Relaxed structures: InSnI3

In InSnI3, one I atom in 18 (site 2 of 2) was replaced by Cl, Se or Te. All runs used one cell of 30 atoms, in which the atoms and the lattice relaxed.

InSnI3 (Cmcm), relaxed in PBEsol:
{"group": "Cmcm", "cell": {"a": 4.512, "b": 14.692, "c": 11.512}, "sites": [["I", "4c", 0, 0.0827, 0.75], ["I", "8f", 0, 0.3577, 0.5609], ["In", "4c", 0, 0.2461, 0.25], ["Sn", "4a", 0, 0, 0]]}

InSnI3 (Cmcm), relaxed in HSE12s:
{"group": "Cmcm", "cell": {"a": 4.597, "b": 15.035, "c": 11.795}, "sites": [["I", "4c", 0, 0.0771, 0.75], ["I", "8f", 0, 0.3603, 0.5579], ["In", "4c", 0, 0.2525, 0.25], ["Sn", "4a", 0, 0, 0]]}

Cl substituting for I (site 2 of 2) in InSnI3 (Cmcm), 1 in 18, relaxed in PBEsol:
30
Lattice="6.7154 7.3707 0.0482 -6.7154 7.3707 0.0482 0 0.0748 11.4661" pbc="T T T"
Sn 2.238 7.136 0.068
Sn -2.251 7.203 0.092
Sn 0.013 14.574 0.14
I 0.038 9.222 0.811
I 4.439 9.222 0.811
I -4.477 9.303 0.803
In -0.036 3.626 2.696
In -2.203 10.996 2.744
In 2.238 10.971 2.728
I -2.274 6.144 2.987
I 2.238 6.088 2.956
I 0.036 13.515 3.035
I -4.477 9.725 5.138
I -0.02 9.672 5.153
I 4.497 9.672 5.153
Sn 0.104 0.164 5.817
Sn 2.238 7.546 5.796
Sn -2.342 7.535 5.865
I -0.003 5.496 6.537
I 4.48 5.496 6.537
Cl -4.477 5.909 6.625
In -2.321 3.815 8.326
In 0.083 11.185 8.374
In 2.238 3.82 8.528
I -0.061 1.354 8.656
I 2.238 8.592 8.683
I -2.178 8.725 8.705
I -0.073 5.129 10.824
I 4.55 5.129 10.824
I -4.477 5.166 10.829

Cl substituting for I (site 2 of 2) in InSnI3 (Cmcm), 1 in 18, relaxed in HSE12s:
30
Lattice="6.8581 7.6015 0.0277 -6.8581 7.6015 0.0277 0 0.043 11.8151" pbc="T T T"
Sn 2.286 7.334 0.12
Sn -2.302 7.367 0.132
Sn 0.016 14.968 0.159
I 0.038 9.436 0.808
I 4.535 9.436 0.808
I -4.572 9.479 0.844
In -0.031 3.792 2.701
In -2.255 11.393 2.729
In 2.286 11.358 2.691
I 2.286 6.308 2.965
I -2.31 6.368 2.97
I 0.024 13.97 2.997
I -4.572 10.048 5.342
I 0.064 9.946 5.352
I 4.508 9.946 5.352
Sn 0.127 0.231 6.033
Sn 2.286 7.797 6.014
Sn -2.413 7.833 6.061
I -0.079 5.721 6.738
I 4.651 5.721 6.738
Cl -4.572 6.272 6.748
In -2.305 3.754 8.538
In 0.019 11.355 8.565
In 2.286 3.953 8.655
I 0.009 1.332 8.843
I 2.286 8.736 8.876
I -2.295 8.933 8.87
I -4.572 5.317 11.217
I -0.051 5.26 11.236
I 4.623 5.26 11.236

Cl substituting for I (site 2 of 2) in InSnI3 (Cmcm), 1 in 18, relaxed in HSE06:
30
Lattice="6.8656 7.6215 0.027 -6.8656 7.6215 0.027 0 0.042 11.8392" pbc="T T T"
Sn -2.304 7.389 0.135
Sn 2.289 7.356 0.123
Sn 0.016 15.01 0.162
I -4.577 9.502 0.843
I 0.034 9.465 0.807
I 4.543 9.465 0.807
In -0.031 3.81 2.7
In -2.258 11.432 2.727
In 2.289 11.396 2.689
I 2.289 6.33 2.975
I -2.312 6.387 2.979
I 0.024 14.008 3.006
I 0.062 9.965 5.365
I 4.515 9.965 5.365
I -4.577 10.069 5.354
Sn 0.127 0.23 6.046
Sn 2.289 7.814 6.028
Sn -2.415 7.851 6.073
I -0.079 5.737 6.747
I 4.656 5.737 6.747
Cl -4.577 6.278 6.753
In -2.306 3.75 8.548
In 0.017 11.371 8.575
In 2.289 3.956 8.661
I 0.012 1.33 8.864
I 2.289 8.757 8.897
I -2.3 8.951 8.891
I -4.577 5.336 11.242
I -0.045 5.282 11.264
I 4.622 5.282 11.264

Se substituting for I (site 2 of 2) in InSnI3 (Cmcm), 1 in 18, spin-polarized, relaxed in PBEsol:
30
Lattice="6.7075 7.3795 0.205 -6.7075 7.3795 0.205 0 0.3142 11.526" pbc="T T T"
I 0.033 9.407 0.818
I 4.438 9.407 0.818
I -4.472 9.464 0.836
In -0.053 3.666 2.678
In -2.183 11.046 2.883
I 2.236 6.14 3.046
I -2.34 6.154 3.087
I 0.105 13.533 3.292
In 2.236 11.699 4.702
I 0.015 9.637 5.2
I 4.457 9.637 5.2
I -4.472 9.651 5.17
Sn 2.236 7.45 5.9
Sn -6.544 7.459 6.012
Sn -2.399 7.459 6.012
I -0.027 5.442 6.667
I 4.499 5.442 6.667
Se -4.472 5.702 6.826
I -0.013 1.47 8.59
In -2.338 4.005 8.781
I -2.223 8.849 8.795
I 2.236 8.762 8.751
In 2.236 4.007 8.86
In 0.102 11.384 8.986
I -0.057 5.541 10.95
I 4.529 5.541 10.95
I -4.472 5.601 10.889
Sn -2.235 7.673 11.639
Sn 2.236 7.668 11.686
Sn -0.001 15.053 11.844

Se substituting for I (site 2 of 2) in InSnI3 (Cmcm), 1 in 18, spin-polarized, relaxed in HSE12s:
30
Lattice="6.8566 7.5402 0.1697 -6.8566 7.5402 0.1697 0 0.2579 11.8163" pbc="T T T"
I 0.043 9.592 0.735
I 4.528 9.592 0.735
I -4.571 9.666 0.776
In -0.069 3.82 2.766
In -2.216 11.361 2.936
I 2.286 6.35 3.094
I -2.407 6.322 3.156
I 0.121 13.862 3.326
In 2.286 11.908 4.677
I -4.571 9.758 5.256
I 0.092 9.885 5.352
I 4.479 9.885 5.352
Sn 2.286 7.581 6.043
Sn -6.651 7.55 6.061
Sn -2.491 7.55 6.061
I -0.006 5.57 6.795
I 4.577 5.57 6.795
Se -4.571 5.825 6.773
I 0.028 1.362 8.839
In -2.318 3.897 9.017
I 2.286 8.81 8.967
I -2.314 8.902 9.009
In 2.286 4.024 9.093
In 0.033 11.437 9.186
I -4.571 5.733 11.077
I -0.082 5.636 11.246
I 4.653 5.636 11.246
Sn -6.834 7.789 11.859
Sn -2.308 7.789 11.859
Sn 2.286 7.799 11.972

Se substituting for I (site 2 of 2) in InSnI3 (Cmcm), 1 in 18, spin-polarized, relaxed in HSE06:
30
Lattice="6.8639 7.5605 0.1797 -6.8639 7.5605 0.1797 0 0.2738 11.8389" pbc="T T T"
I 0.036 9.614 0.741
I 4.54 9.614 0.741
I -4.576 9.685 0.782
In -0.068 3.838 2.771
In -2.22 11.399 2.951
I 2.288 6.374 3.108
I -2.407 6.345 3.171
I 0.119 13.905 3.351
In 2.288 11.954 4.706
I -4.576 9.789 5.276
I 0.092 9.914 5.369
I 4.484 9.914 5.369
Sn -6.658 7.575 6.081
Sn -2.494 7.575 6.081
Sn 2.288 7.619 6.064
I -0.009 5.599 6.816
I 4.585 5.599 6.816
Se -4.576 5.848 6.803
I 0.03 1.377 8.853
I 2.288 8.848 8.991
I -2.318 8.938 9.032
In -2.319 3.912 9.053
In 2.288 4.045 9.113
In 0.031 11.473 9.233
I -4.576 5.759 11.114
I -0.075 5.67 11.283
I 4.651 5.67 11.283
Sn -6.84 7.825 11.887
Sn -2.311 7.825 11.887
Sn 2.288 7.83 12.005

Te substituting for I (site 2 of 2) in InSnI3 (Cmcm), 1 in 18, relaxed in PBEsol:
30
Lattice="6.6779 7.3626 -0.2493 -6.6779 7.3626 -0.2493 0 -0.39 11.5037" pbc="T T T"
I -4.452 9.514 0.466
I 0.062 9.478 0.539
I 4.39 9.478 0.539
I 0.088 13.313 2.332
I -2.314 5.951 2.582
I 2.226 6.032 2.572
In -2.21 10.88 2.692
In -0.016 3.517 2.942
In 2.226 10.998 3.18
I 0.003 9.203 4.717
I 4.449 9.203 4.717
I -4.452 9.23 4.771
Sn -6.553 7.03 5.54
Sn -2.351 7.03 5.54
Sn 2.226 7.156 5.479
Te -4.452 4.995 6.184
I -0.015 5.036 6.201
I 4.467 5.036 6.201
In 0.078 10.902 7.997
In -2.304 3.539 8.246
In 2.226 3.433 8.332
I -2.197 8.297 8.41
I 2.226 8.353 8.385
I -0.029 0.934 8.659
I -4.452 4.984 10.443
I -0.037 4.912 10.47
I 4.489 4.912 10.47
Sn -2.197 7.047 11.24
Sn 2.226 7.002 11.246
Sn -0.029 -0.315 11.489
